Relaxed structures from a DFT study of interstitial H in amorphous In-Ga-Zn oxide (In:Ga:Zn = 2:1:3)

They can include metastable forms and reference structures, such as a clean host or a free molecule. Learned potentials proposed many of the starting structures, and made any amorphous part.

A periodic cell (Ga12HIn24O90Zn36, charge +1), relaxed in r2SCAN:
163
Lattice="12.7144 0 0 0 12.7144 0 0 0 12.7144" pbc="T T T"
O 9.461 3.483 0.049
O 1.725 3.262 0.141
Zn 10.143 11.038 0.173
O 12.113 11.219 0.38
O 9.055 0.035 0.608
Zn 7.742 9.209 0.629
O 11.811 1.498 0.709
Zn 12.607 9.283 0.686
Zn 9.869 1.845 0.915
O 5.796 0.345 1.047
O 2.31 5.958 1.05
Zn 5.196 11.237 0.955
In 3.479 4.177 1.123
Zn 4.644 7.403 1.112
Zn 10.08 7.484 1.128
O 1.779 9.293 1.057
In 7.142 5.795 1.348
O 9.626 9.455 1.305
Ga 0.094 12.688 1.268
O 1.865 0.506 1.351
Zn 0.201 2.98 1.403
O 11.712 4.562 1.383
Ga 0.416 5.961 1.444
O 6.57 7.816 1.352
O 12.044 7.572 1.536
O 7.028 10.662 1.739
O 5.093 5.482 1.824
O 9.011 6.054 2.148
In 7.506 12.706 2.189
O 4.265 10.498 2.548
O 9.791 2.302 2.848
In 2.563 9.255 2.947
Zn 2.478 1.451 3.003
O 3.593 3.28 3.008
O 12.231 12.423 2.991
In 10.455 4.54 3.06
O 4.354 7.884 3.052
In 6.075 9.235 3.088
O 6.854 1.786 3.247
O 0.943 2.733 3.168
O 0.507 5.663 3.321
In 9.339 10.069 3.447
Zn 10.651 0.665 3.474
Ga 4.876 6.155 3.577
Zn 12.131 7.819 3.555
O 9.046 12.176 3.592
O 7.953 8.579 3.701
Ga 8.294 2.577 3.976
In 2.063 4.479 3.956
O 3.892 0.801 4.11
Zn 5.092 2.299 4.086
O 1.237 8.211 4.101
O 10.716 6.41 4.176
O 6.527 6.001 4.305
In 8.553 6.694 4.333
O 11.033 9.262 4.32
O 8.674 4.351 4.382
O 2.106 10.819 4.439
In 4.148 11.541 4.475
O 6.139 10.738 4.558
Zn 12.673 2.514 4.835
O 3.646 5.572 4.764
In 0.374 11.984 4.825
O 11.235 3.706 4.93
O 11.196 0.395 5.407
O 1.181 1.147 5.427
In 12.094 5.653 5.585
O 8.628 1.872 5.674
O 1.054 4.345 5.844
O 8.911 10.391 5.785
O 5.723 3.042 5.867
In 9.209 12.471 5.946
Zn 6.356 4.899 5.954
In 1.469 9.097 5.957
Ga 7.047 10.554 6.134
Zn 3.821 6.877 6.162
O 8.888 7.424 6.306
O 3.497 8.712 6.325
In 10.431 8.853 6.298
O 12.691 10.618 6.322
In 9.549 3.838 6.372
O 12.559 7.492 6.527
O 4.236 11.188 6.523
Zn 6.848 1.588 6.616
O 7.229 12.309 6.821
Ga 1.78 1.574 7.083
O 5.484 6.332 7.08
Zn 11.478 1.099 7.174
O 7.91 4.895 7.208
O 6.417 9.276 7.296
O 2.921 2.983 7.402
Ga 1.956 4.514 7.438
O 10.992 5.107 7.361
Ga 4.585 9.61 7.633
Zn 4.825 2.995 7.733
O 2.695 6.173 7.69
In 7.29 7.33 7.708
Ga 4.012 12.4 7.838
O 5.151 1.1 7.927
O 10.378 2.642 7.941
O 9.973 12.688 7.969
O 2.266 0.106 8.08
O 0.23 1.872 8.096
Ga 12.535 10.369 8.127
O 1.206 9.148 8.219
O 10.856 9.582 8.235
O 7.623 1.994 8.541
In 0.643 7.007 8.464
Zn 11.869 3.655 8.7
Zn 6.573 0.036 8.771
Zn 7.397 3.973 8.839
O 0.772 4.788 8.845
Zn 10.018 5.959 8.754
Ga 9.319 1.498 8.9
In 4.419 6.226 9.019
O 4.817 11.194 8.992
O 5.449 4.159 9.171
O 8.904 7.535 9.192
O 4.19 8.518 9.162
O 12.392 11.636 9.42
Zn 0.945 0.562 9.476
O 11.585 6.913 9.646
Zn 10.406 11.764 9.644
H 2.976 2.478 9.742
O 6.258 6.982 9.7
Zn 2.432 9.114 9.75
O 8.794 4.756 10.06
In 10.457 8.669 10.14
O 2.144 2.36 10.215
O 7.506 12.1 10.232
O 1.691 7.386 10.331
O 10.041 0.952 10.54
O 3.377 5.157 10.731
Zn 7.724 10.369 10.695
Zn 4.094 11.524 10.729
O 11.947 3.467 10.754
In 1.312 4.237 10.897
In 7.942 6.638 10.905
Zn 5.402 8.579 10.859
O 9.723 10.509 10.963
O 2.267 10.608 10.957
Zn 5.135 4.26 11.112
Zn 12.705 7.372 11.283
Zn 0.37 11.054 11.261
O 0.605 0.455 11.371
Zn 11.707 1.626 11.401
O 12.136 9.162 11.436
O 4.133 0.578 11.457
O 7.365 8.741 11.481
Zn 8.329 0.518 11.557
O 7.065 1.974 11.572
Zn 7.992 3.633 11.578
Zn 2.635 6.593 11.873
In 10.855 4.843 12.037
O 9.807 6.743 12.035
O 4.906 10.322 12.023
O 6.803 5.191 12.088
O 0.177 5.701 12.144
O 4.05 7.838 12.127
In 2.361 1.339 12.176
Ga 5.505 1.454 12.355
O 4.617 3.069 12.537
Zn 3.1 9.611 12.476

A periodic cell (Ga12HIn24O90Zn36, charge +1), relaxed in HSE06:
163
Lattice="12.7144 0 0 0 12.7144 0 0 0 12.7144" pbc="T T T"
O 9.525 3.439 0.006
O 1.753 3.24 0.12
Zn 10.137 11.021 0.145
O 12.103 11.218 0.376
O 9.054 0.034 0.589
Zn 7.709 9.205 0.611
O 11.848 1.488 0.688
Zn 12.608 9.276 0.691
Zn 9.909 1.822 0.921
Zn 5.216 11.248 0.949
O 5.832 0.35 1.031
In 3.487 4.171 1.119
O 2.298 5.926 1.085
Zn 10.077 7.475 1.108
O 1.766 9.295 1.088
Zn 4.609 7.407 1.16
O 1.861 0.495 1.328
O 9.601 9.447 1.282
Ga 0.095 12.673 1.275
Zn 0.221 2.982 1.384
O 11.73 4.571 1.414
In 7.123 5.83 1.357
O 6.539 7.833 1.36
Ga 0.416 5.978 1.494
O 12.026 7.574 1.565
O 7.054 10.665 1.748
O 5.087 5.503 1.838
O 8.994 6.061 2.146
In 7.516 0.003 2.178
O 4.266 10.504 2.524
O 9.836 2.278 2.842
Zn 2.494 1.464 2.97
O 3.622 3.321 3.01
In 2.551 9.314 2.962
O 12.259 12.411 3
O 0.994 2.764 3.134
In 10.466 4.569 3.064
O 4.347 7.911 3.099
In 6.057 9.256 3.088
O 6.885 1.797 3.246
O 0.532 5.678 3.368
In 9.224 10.087 3.386
Zn 10.662 0.624 3.504
Ga 4.882 6.175 3.593
Zn 12.025 7.903 3.586
O 9.034 12.173 3.567
O 7.916 8.559 3.696
Ga 8.343 2.577 3.942
In 2.101 4.502 3.952
O 3.904 0.83 4.082
Zn 5.114 2.315 4.07
O 1.125 8.363 4.051
O 10.708 6.423 4.204
O 8.709 4.349 4.344
O 6.535 5.964 4.29
In 8.54 6.689 4.328
O 10.861 9.295 4.377
In 4.173 11.584 4.444
O 6.162 10.82 4.474
O 2.179 10.863 4.452
Zn 0.021 2.564 4.799
O 3.639 5.628 4.775
In 0.404 11.957 4.822
O 11.263 3.718 4.899
O 11.168 0.297 5.418
O 1.147 1.131 5.398
In 12.155 5.642 5.547
O 8.685 1.89 5.641
O 1.089 4.27 5.821
O 8.685 10.474 5.823
O 5.707 3.037 5.901
Zn 6.373 4.908 5.968
In 1.453 9.009 5.978
In 9.162 12.48 5.951
Zn 3.837 6.89 6.221
Ga 6.775 10.74 6.198
In 9.601 3.854 6.338
O 8.789 7.424 6.314
In 10.107 9.008 6.293
O 0.047 10.585 6.298
O 3.48 8.743 6.391
O 0.204 7.293 6.517
O 4.565 11.247 6.486
Zn 6.922 1.691 6.585
O 7.193 12.46 6.849
Ga 1.781 1.549 7.041
Zn 11.484 1.074 7.136
O 5.524 6.354 7.089
O 7.944 4.827 7.157
O 11.016 5.128 7.323
O 2.923 2.939 7.382
Ga 1.98 4.481 7.415
O 6.382 9.346 7.37
O 2.78 6.088 7.726
In 7.243 7.417 7.746
Ga 4.543 9.559 7.728
Zn 4.811 2.946 7.766
Ga 4.028 12.354 7.834
O 10.424 2.652 7.902
O 2.259 0.039 7.957
O 9.947 12.709 7.963
O 0.241 1.826 8.07
Ga 12.53 10.33 8.082
O 5.066 1.082 8.162
O 10.832 9.575 8.155
O 1.181 9.118 8.257
O 7.668 2.045 8.534
In 0.706 6.955 8.499
Zn 11.91 3.643 8.68
Zn 10.027 5.98 8.713
Zn 7.402 4.035 8.828
O 0.814 4.752 8.84
Zn 6.654 0.281 8.851
Ga 9.369 1.545 8.882
In 4.456 6.177 9.045
O 4.452 11.011 8.999
O 5.455 4.151 9.181
O 8.912 7.563 9.182
O 4.177 8.387 9.218
Zn 0.973 0.492 9.41
O 12.381 11.585 9.386
O 11.591 6.939 9.601
Zn 10.419 11.796 9.626
H 3.005 2.436 9.75
O 6.298 6.942 9.708
Zn 2.429 9.092 9.771
O 8.797 4.769 10.042
In 10.476 8.692 10.08
O 2.163 2.334 10.199
O 7.382 12.096 10.288
O 1.668 7.363 10.368
O 10.034 0.962 10.523
O 11.975 3.468 10.745
Zn 7.722 10.357 10.654
O 3.388 5.137 10.773
Zn 4.041 11.512 10.782
In 1.339 4.212 10.891
In 7.984 6.632 10.9
Zn 5.386 8.531 10.906
O 9.708 10.515 10.905
O 2.224 10.562 11.006
Zn 5.163 4.258 11.134
O 0.603 0.434 11.305
Zn 12.66 7.343 11.273
Zn 0.343 11.031 11.251
Zn 11.723 1.625 11.38
Zn 8.313 0.521 11.547
O 4.119 0.569 11.499
O 7.054 1.991 11.539
O 7.359 8.732 11.465
O 12.079 9.137 11.454
Zn 8.023 3.641 11.596
Zn 2.623 6.573 11.895
O 9.827 6.691 12.037
O 4.893 10.308 12.04
In 10.897 4.824 12.056
O 6.847 5.202 12.109
In 2.327 1.312 12.152
O 0.191 5.685 12.159
O 4.026 7.825 12.172
Ga 5.508 1.461 12.352
Zn 3.086 9.594 12.502
O 4.664 3.085 12.572

A periodic cell (Ga12In24O90Zn36), relaxed in r2SCAN:
162
Lattice="12.7144 0 0 0 12.7144 0 0 0 12.7144" pbc="T T T"
O 9.467 3.42 0.005
O 1.673 3.306 0.204
Zn 10.153 11.049 0.186
O 12.124 11.239 0.367
O 9.058 0.038 0.63
Zn 7.723 9.234 0.65
O 11.813 1.497 0.732
Zn 12.631 9.304 0.67
Zn 9.878 1.847 0.948
In 3.501 4.214 1.048
O 2.325 5.998 0.997
Zn 5.177 11.252 0.983
O 5.767 0.361 1.111
Zn 4.642 7.392 1.099
Zn 10.118 7.511 1.132
O 1.789 9.338 1.085
O 9.614 9.472 1.323
Ga 0.109 12.696 1.275
O 1.877 0.515 1.362
Zn 0.178 2.995 1.442
O 11.675 4.568 1.393
Ga 0.43 5.96 1.391
O 6.539 7.885 1.431
O 12.077 7.594 1.537
In 7.157 5.88 1.609
O 5.053 5.505 1.836
O 7.021 10.684 1.769
O 9.097 6.137 2.242
In 7.518 12.711 2.199
O 4.26 10.513 2.587
O 9.819 2.314 2.882
O 3.578 3.287 2.948
Zn 2.474 1.468 3.001
In 2.562 9.249 2.973
O 12.221 12.403 2.994
In 10.502 4.566 3.119
O 4.328 7.893 3.072
In 6.062 9.252 3.12
O 6.886 1.819 3.207
O 0.919 2.728 3.21
O 0.531 5.669 3.247
Zn 10.656 0.663 3.495
In 9.356 10.062 3.468
Ga 4.828 6.165 3.586
Zn 12.174 7.768 3.57
O 9.053 12.172 3.618
O 7.942 8.601 3.774
In 2.048 4.48 3.943
Zn 5.099 2.309 3.999
Ga 8.308 2.592 3.987
O 3.894 0.816 4.116
O 1.26 8.191 4.147
O 6.558 5.975 4.167
O 10.768 6.407 4.26
O 11.042 9.223 4.325
O 8.685 4.364 4.418
In 8.606 6.733 4.391
O 2.097 10.812 4.463
In 4.139 11.555 4.5
O 6.131 10.741 4.602
O 3.649 5.538 4.793
In 0.351 11.957 4.831
Zn 12.653 2.501 4.872
O 11.221 3.698 4.997
O 11.203 0.394 5.44
O 1.16 1.112 5.421
O 8.619 1.857 5.678
In 12.049 5.644 5.715
O 5.778 3.04 5.756
O 1.033 4.407 5.835
O 8.95 10.379 5.808
Zn 6.392 4.909 5.904
In 1.487 9.105 5.987
In 9.225 12.463 5.971
Ga 7.086 10.521 6.146
Zn 3.822 6.842 6.207
O 3.515 8.681 6.329
In 10.488 8.851 6.334
O 12.664 10.597 6.338
In 9.507 3.807 6.426
O 8.912 7.421 6.364
O 4.178 11.159 6.543
Zn 6.854 1.566 6.615
O 12.537 7.507 6.582
O 7.251 12.275 6.84
Ga 1.782 1.552 7.061
O 5.512 6.305 7.067
Zn 11.507 1.044 7.248
O 2.898 2.989 7.204
O 7.856 4.842 7.251
O 6.431 9.254 7.304
Ga 1.941 4.505 7.44
O 10.912 5.093 7.429
Zn 4.782 2.971 7.503
Ga 4.598 9.589 7.631
O 2.715 6.147 7.728
O 5.17 1.091 7.835
In 7.295 7.304 7.761
Ga 4.018 12.398 7.845
O 10.374 2.596 7.955
O 9.971 12.664 7.997
O 2.279 0.118 8.097
O 0.26 1.903 8.102
O 1.233 9.17 8.22
Ga 12.558 10.395 8.163
O 10.88 9.589 8.279
In 0.655 7.013 8.503
O 7.61 1.971 8.56
Zn 11.833 3.654 8.701
Zn 6.569 0.01 8.769
O 0.73 4.787 8.812
Ga 9.305 1.474 8.929
Zn 7.297 3.94 8.918
Zn 9.968 5.928 8.859
O 4.865 11.216 8.993
O 5.291 4.017 9.063
In 4.45 6.122 9.069
O 4.215 8.52 9.169
O 8.881 7.543 9.254
O 12.424 11.692 9.419
Zn 1.138 0.79 9.564
O 6.26 6.923 9.721
O 11.577 6.907 9.652
Zn 10.452 11.754 9.676
Zn 2.457 9.118 9.754
O 8.703 4.759 10.095
In 10.453 8.66 10.177
O 2.327 2.442 10.283
O 7.474 12.128 10.282
O 1.665 7.43 10.35
Zn 4.116 3.343 10.476
O 10.043 0.926 10.559
O 3.242 5.132 10.648
O 11.885 3.456 10.743
Zn 7.722 10.395 10.731
Zn 4.122 11.492 10.736
In 1.231 4.172 10.888
Zn 5.403 8.558 10.858
In 7.933 6.651 10.998
O 9.717 10.512 10.986
O 2.288 10.603 10.965
Zn 0.401 11.111 11.236
Zn 12.677 7.367 11.303
O 0.629 0.492 11.39
Zn 11.698 1.617 11.422
O 12.152 9.179 11.434
O 4.154 0.517 11.484
O 7.345 8.761 11.504
Zn 8.333 0.561 11.58
O 7.053 1.991 11.642
Zn 7.843 3.713 11.746
Zn 2.643 6.572 11.823
O 9.889 6.804 12.022
In 10.809 4.837 12.058
O 0.141 5.683 12.136
O 4.047 7.83 12.112
O 4.914 10.31 12.064
In 2.4 1.402 12.204
Ga 5.495 1.433 12.387
O 4.434 2.96 12.422
O 7.038 5.348 12.369
Zn 3.105 9.601 12.488

A periodic cell (Ga12HIn24O90Zn36, charge -1), relaxed in r2SCAN:
163
Lattice="12.7144 0 0 0 12.7144 0 0 0 12.7144" pbc="T T T"
O 9.382 3.436 0.046
O 1.753 3.312 0.057
Zn 10.181 11.031 0.148
O 12.153 11.27 0.329
O 9.103 0.017 0.584
Zn 7.774 9.146 0.635
O 11.806 1.544 0.654
Zn 12.601 9.306 0.675
Zn 5.218 11.131 0.932
O 5.834 0.221 0.964
Zn 9.873 1.857 0.977
Zn 4.718 7.128 1.058
O 1.751 9.275 1.094
Ga 0.123 0.044 1.222
In 3.551 4.169 1.15
O 11.706 4.628 1.212
Zn 10.115 7.485 1.153
O 1.886 0.583 1.268
Zn 0.237 3.039 1.282
O 6.601 7.717 1.305
O 9.661 9.459 1.287
In 7.274 5.712 1.397
Ga 0.395 5.968 1.504
O 12.056 7.601 1.577
O 7.047 10.596 1.729
O 2.217 5.675 1.9
O 5.345 5.295 2.061
In 7.542 12.663 2.132
O 9.124 6.044 2.165
O 4.266 10.399 2.516
O 9.8 2.368 2.884
In 2.591 9.115 2.949
O 12.237 12.496 2.946
Zn 2.46 1.517 2.96
O 6.926 1.773 3.036
O 3.573 3.242 3.003
O 4.383 7.78 2.986
O 0.905 2.826 3.083
In 10.571 4.606 3.11
In 6.082 9.146 3.063
O 0.052 5.586 3.436
Zn 10.651 0.734 3.505
In 9.336 10.073 3.452
Zn 12.083 7.78 3.615
O 7.994 8.54 3.631
O 9.065 12.172 3.566
Ga 4.93 6.102 3.672
In 1.989 4.662 3.797
Zn 5.113 2.271 3.883
O 3.915 0.745 3.971
Ga 8.193 2.627 3.998
O 1.255 8.085 4.128
O 10.591 6.494 4.349
O 11.047 9.306 4.337
O 8.662 4.392 4.377
In 8.505 6.686 4.431
O 2.085 10.755 4.396
In 4.14 11.503 4.4
O 6.137 10.67 4.519
O 6.481 6.197 4.599
Zn 0.017 2.617 4.792
O 3.617 5.563 4.792
In 0.371 11.997 4.771
O 11.2 3.687 4.998
O 1.19 1.173 5.332
O 11.18 0.35 5.403
O 6.052 3.015 5.422
In 12.051 5.648 5.632
O 8.618 1.872 5.663
O 1.059 4.359 5.766
O 8.862 10.42 5.791
In 1.458 9.108 5.93
In 9.148 12.51 5.933
Zn 6.264 4.809 6.042
Ga 6.984 10.586 6.139
Zn 3.815 6.892 6.16
O 3.512 8.741 6.294
In 10.406 8.86 6.302
O 12.692 10.652 6.286
In 9.485 3.817 6.379
O 8.832 7.478 6.392
O 12.498 7.517 6.544
O 4.322 11.231 6.454
Zn 6.665 1.683 6.645
O 7.144 12.358 6.814
Ga 1.816 1.62 6.983
Zn 11.495 1.088 7.142
O 5.436 6.273 7.152
O 2.995 2.99 7.326
Ga 2.003 4.507 7.342
O 7.857 4.859 7.294
O 6.397 9.282 7.309
O 10.921 5.112 7.38
O 2.641 6.204 7.624
Ga 4.565 9.611 7.633
In 7.237 7.322 7.745
Ga 4.029 12.409 7.787
O 10.391 2.631 7.931
O 2.267 0.114 7.956
O 0.256 1.903 8.018
O 9.957 12.681 7.95
O 5.083 1.168 8.081
O 1.226 9.202 8.143
Ga 12.556 10.42 8.095
O 10.883 9.594 8.237
In 0.626 7.001 8.434
O 7.624 1.977 8.531
Zn 11.871 3.684 8.63
O 0.774 4.767 8.749
Zn 6.599 0.136 8.797
Zn 9.96 5.939 8.784
Ga 9.329 1.495 8.878
Zn 7.256 3.923 8.886
O 4.679 11.114 8.937
Zn 4.076 2.617 9.033
In 4.383 6.178 8.998
O 8.885 7.538 9.237
O 4.181 8.469 9.155
O 5.403 4.038 9.45
O 12.422 11.682 9.393
Zn 1.118 0.743 9.452
Zn 10.443 11.758 9.611
O 6.229 6.939 9.74
O 11.574 6.859 9.689
Zn 2.431 9.157 9.683
O 2.4 2.357 10.094
O 8.801 4.739 10.107
In 10.473 8.662 10.132
O 1.627 7.482 10.216
O 7.473 12.066 10.229
O 10.067 0.962 10.514
O 3.262 5.176 10.502
Zn 7.723 10.335 10.679
Zn 4.075 11.439 10.709
O 11.955 3.56 10.758
In 1.386 4.123 10.77
In 7.925 6.627 10.937
Zn 5.347 8.519 10.888
O 9.723 10.519 10.935
O 2.244 10.577 10.974
Zn 0.387 11.145 11.223
O 0.659 0.54 11.311
O 4.192 0.49 11.348
Zn 5.006 4.414 11.35
Zn 12.707 7.345 11.3
Zn 11.734 1.654 11.364
Zn 8.38 0.47 11.536
O 7.087 1.892 11.522
O 7.357 8.72 11.486
O 12.101 9.139 11.457
Zn 7.91 3.583 11.565
Zn 2.583 6.587 11.694
In 10.713 4.801 11.976
O 4.891 10.234 11.994
In 2.49 1.432 12.085
O 6.844 5.172 12.144
O 9.821 6.733 12.055
O 3.941 7.804 12.19
Ga 5.535 1.349 12.294
O 0.743 5.892 12.269
O 4.532 2.869 12.53
Zn 3.057 9.576 12.496
H 4.172 5.461 12.648

A periodic cell (Ga12HIn24O90Zn36, charge -1), relaxed in HSE06:
163
Lattice="12.7144 0 0 0 12.7144 0 0 0 12.7144" pbc="T T T"
O 1.763 3.301 0.029
Zn 10.18 11.017 0.117
O 12.146 11.273 0.324
O 9.106 0.013 0.567
O 11.849 1.53 0.649
Zn 7.74 9.158 0.617
Zn 12.596 9.302 0.68
Zn 5.231 11.149 0.924
O 5.866 0.23 0.954
Zn 9.918 1.832 0.972
In 3.546 4.173 1.128
Zn 4.661 7.164 1.115
Zn 10.109 7.475 1.133
O 1.734 9.307 1.126
Ga 0.138 0.027 1.228
O 1.893 0.58 1.251
Zn 0.262 3.037 1.279
O 11.713 4.62 1.288
O 6.554 7.763 1.316
O 9.636 9.451 1.263
In 7.231 5.78 1.414
Ga 0.385 5.997 1.55
O 12.029 7.613 1.613
O 7.068 10.61 1.738
O 2.213 5.673 1.878
O 5.307 5.363 2.058
In 7.553 12.68 2.118
O 9.092 6.053 2.163
O 4.266 10.432 2.501
Zn 2.492 1.536 2.928
O 9.844 2.325 2.871
O 6.953 1.78 3.041
O 3.598 3.273 2.98
O 4.367 7.836 3.042
In 2.579 9.201 2.967
O 12.278 12.469 2.956
O 0.95 2.845 3.067
In 10.566 4.628 3.13
In 6.066 9.18 3.063
In 9.253 10.081 3.388
Zn 10.668 0.671 3.516
O 0.097 5.619 3.474
O 9.059 12.159 3.539
O 7.96 8.534 3.637
Ga 4.92 6.143 3.684
Zn 12.022 7.831 3.655
In 2.016 4.674 3.783
Zn 5.13 2.297 3.888
O 3.926 0.774 3.964
Ga 8.265 2.603 3.957
O 1.183 8.221 4.083
O 8.685 4.373 4.342
O 10.588 6.476 4.364
In 8.505 6.691 4.427
O 10.899 9.311 4.385
O 2.156 10.802 4.429
In 4.166 11.547 4.389
O 6.149 10.734 4.462
O 6.497 6.165 4.56
Zn 0.058 2.648 4.767
O 3.598 5.619 4.788
In 0.409 11.984 4.779
O 11.217 3.69 4.979
O 1.165 1.163 5.323
O 11.16 0.283 5.41
O 5.978 3.023 5.474
O 8.636 1.88 5.639
In 12.088 5.632 5.623
O 1.092 4.31 5.747
O 8.688 10.493 5.821
In 9.116 12.523 5.939
Zn 6.297 4.821 6.03
In 1.442 9.036 5.961
Zn 3.83 6.891 6.21
Ga 6.764 10.725 6.187
In 10.133 9.022 6.3
O 0.03 10.626 6.264
In 9.508 3.819 6.354
O 8.764 7.486 6.394
O 3.493 8.751 6.353
O 4.57 11.264 6.438
O 0.069 7.362 6.532
Zn 6.673 1.707 6.632
O 7.135 12.457 6.849
Ga 1.82 1.606 6.956
Zn 11.498 1.069 7.118
O 7.884 4.824 7.246
O 5.476 6.297 7.161
O 3.001 2.958 7.32
Ga 2.029 4.482 7.317
O 10.93 5.115 7.358
O 6.371 9.33 7.37
O 2.72 6.133 7.667
Ga 4.534 9.537 7.711
In 7.209 7.38 7.778
Ga 4.039 12.366 7.782
O 2.277 0.082 7.876
O 10.417 2.631 7.897
O 9.938 12.695 7.945
O 0.266 1.872 7.999
Ga 12.554 10.394 8.06
O 5.06 1.118 8.166
O 1.207 9.182 8.175
O 10.865 9.591 8.167
O 7.651 2.015 8.537
In 0.681 6.951 8.461
Zn 11.891 3.68 8.601
O 0.804 4.732 8.731
Zn 9.958 5.946 8.763
Zn 6.653 0.261 8.855
Ga 9.357 1.526 8.862
Zn 7.262 3.966 8.87
O 4.396 10.995 8.941
Zn 4.078 2.606 9.023
In 4.424 6.121 9.019
O 8.891 7.564 9.233
O 4.174 8.371 9.21
Zn 1.145 0.71 9.41
O 5.397 4.047 9.445
O 12.415 11.641 9.369
O 11.576 6.883 9.642
Zn 10.458 11.792 9.604
Zn 2.425 9.136 9.702
O 6.259 6.907 9.753
O 2.413 2.316 10.084
O 8.757 4.755 10.056
In 10.494 8.682 10.072
O 1.604 7.462 10.25
O 7.381 12.059 10.286
O 10.066 0.964 10.496
O 3.25 5.153 10.521
In 1.414 4.076 10.736
Zn 7.734 10.319 10.65
O 11.994 3.562 10.75
Zn 4.045 11.415 10.755
In 7.964 6.613 10.932
Zn 5.334 8.466 10.937
O 9.716 10.519 10.884
O 2.217 10.539 11.013
Zn 0.379 11.14 11.216
O 0.664 0.53 11.269
Zn 12.663 7.334 11.289
O 4.187 0.462 11.393
Zn 11.744 1.657 11.359
Zn 5.031 4.393 11.364
Zn 8.368 0.485 11.525
O 7.087 1.924 11.524
O 7.358 8.703 11.474
O 12.05 9.125 11.471
Zn 7.972 3.602 11.581
Zn 2.545 6.545 11.709
In 10.829 4.799 12.032
O 4.88 10.204 12.017
In 2.479 1.412 12.073
O 9.856 6.669 12.054
O 6.895 5.178 12.176
O 3.897 7.772 12.225
Ga 5.542 1.352 12.291
O 0.653 5.886 12.3
O 4.535 2.859 12.533
Zn 3.039 9.549 12.516
H 4.185 5.436 12.636
O 9.506 3.37 12.66

A periodic cell (Ga12In24O90Zn36), relaxed in r2SCAN:
162
Lattice="12.7144 0 0 0 12.7144 0 0 0 12.7144" pbc="T T T"
O 1.77 3.249 0.069
Zn 10.169 11.037 0.154
O 12.145 11.249 0.352
O 9.108 0.028 0.594
Zn 7.764 9.18 0.631
O 11.824 1.53 0.674
Zn 12.584 9.292 0.678
Zn 5.228 11.174 0.936
O 5.839 0.261 0.991
Zn 9.887 1.862 1.001
In 3.488 4.096 1.135
Zn 4.659 7.382 1.121
O 1.75 9.219 1.069
Zn 10.084 7.464 1.157
Ga 0.099 0.018 1.263
O 1.871 0.547 1.3
Zn 0.239 3.01 1.316
O 11.728 4.609 1.326
O 9.648 9.45 1.289
O 6.571 7.801 1.353
In 7.142 5.777 1.465
Ga 0.387 5.985 1.56
O 12.029 7.599 1.582
O 7.065 10.63 1.742
O 5.079 5.467 1.807
O 2.252 5.672 1.76
O 9.049 6.023 2.141
In 7.557 12.696 2.148
O 4.266 10.464 2.518
O 9.747 2.377 2.897
Zn 2.453 1.495 3.004
O 6.918 1.806 3.01
O 3.604 3.26 3.022
In 2.56 9.235 2.951
O 12.205 12.499 2.98
O 0.947 2.829 3.094
In 10.485 4.54 3.11
O 4.353 7.877 3.055
In 6.084 9.212 3.095
In 9.302 10.093 3.436
Zn 10.63 0.769 3.548
O 0.206 5.664 3.474
Ga 4.833 6.13 3.567
Zn 12.063 7.816 3.619
O 9.059 12.186 3.591
O 7.97 8.555 3.684
In 2.027 4.65 3.798
Zn 5.129 2.26 3.868
O 3.915 0.774 4.019
Ga 8.085 2.657 4.095
O 1.215 8.196 4.085
O 6.511 5.989 4.237
O 10.622 6.448 4.271
O 8.689 4.395 4.428
In 8.524 6.68 4.391
O 10.984 9.3 4.357
O 2.108 10.81 4.43
In 4.151 11.535 4.434
O 6.159 10.748 4.52
Zn 0.051 2.616 4.809
O 3.618 5.597 4.78
In 0.352 11.985 4.797
O 11.237 3.688 4.977
O 1.203 1.155 5.32
O 11.181 0.341 5.433
O 6.183 3.006 5.353
In 12.095 5.643 5.591
O 8.651 1.873 5.701
O 1.095 4.322 5.774
O 8.807 10.445 5.823
Zn 6.331 4.844 5.941
In 1.453 9.069 5.952
In 9.144 12.516 5.957
Zn 3.849 6.889 6.187
Ga 6.923 10.633 6.18
O 3.5 8.729 6.345
In 10.3 8.936 6.307
O 12.691 10.612 6.29
In 9.544 3.822 6.393
O 8.828 7.453 6.358
O 12.661 7.438 6.531
O 4.413 11.215 6.479
Zn 6.679 1.696 6.678
O 7.145 12.388 6.863
Ga 1.835 1.589 6.97
O 5.506 6.279 7.081
Zn 11.498 1.088 7.164
O 7.88 4.859 7.238
O 3.028 2.946 7.311
Ga 2.047 4.469 7.335
O 6.398 9.282 7.335
O 10.986 5.116 7.38
O 2.75 6.13 7.685
Ga 4.564 9.582 7.678
In 7.261 7.324 7.753
Ga 4.045 12.381 7.811
O 2.28 0.086 7.948
O 0.282 1.893 8.011
O 10.422 2.647 7.964
O 9.948 12.697 7.975
O 5.097 1.147 8.101
Ga 12.556 10.392 8.098
O 1.222 9.177 8.188
O 10.874 9.581 8.222
In 0.661 6.963 8.447
O 7.625 1.998 8.558
Zn 11.927 3.684 8.647
Zn 6.636 0.16 8.831
Zn 7.259 3.959 8.838
O 0.859 4.743 8.78
Zn 9.985 5.925 8.779
Ga 9.338 1.523 8.895
Zn 4.077 2.577 9.023
In 4.426 6.134 9.035
O 4.624 11.076 8.98
O 8.903 7.538 9.225
O 4.192 8.423 9.191
Zn 1.092 0.693 9.428
O 5.367 4.064 9.36
O 12.42 11.667 9.383
Zn 10.452 11.781 9.633
O 6.258 6.903 9.743
O 11.589 6.862 9.671
Zn 2.439 9.132 9.714
O 8.736 4.754 10.04
O 2.435 2.323 10.11
In 10.477 8.667 10.119
O 1.655 7.424 10.245
O 7.376 12.079 10.33
O 10.055 0.958 10.528
Zn 7.722 10.342 10.7
O 12.036 3.549 10.76
In 1.471 4.095 10.781
O 3.405 5.176 10.834
Zn 4.108 11.464 10.759
In 7.969 6.623 10.944
Zn 5.357 8.494 10.892
O 9.715 10.521 10.931
O 2.253 10.586 10.98
Zn 0.377 11.115 11.224
O 0.621 0.516 11.289
Zn 5.214 4.374 11.294
Zn 12.694 7.36 11.281
O 4.206 0.521 11.436
Zn 11.707 1.674 11.385
O 12.116 9.158 11.436
O 7.356 8.707 11.49
Zn 8.363 0.503 11.558
O 7.103 1.965 11.56
Zn 8.034 3.62 11.57
Zn 2.485 6.592 11.818
In 10.907 4.846 12.033
O 9.88 6.719 12.04
O 4.883 10.209 12.033
In 2.419 1.336 12.085
O 6.873 5.188 12.177
O 3.932 7.746 12.182
Ga 5.556 1.415 12.345
O 0.593 5.847 12.272
Zn 3.053 9.572 12.487
O 4.669 3.022 12.573
O 9.565 3.399 12.647
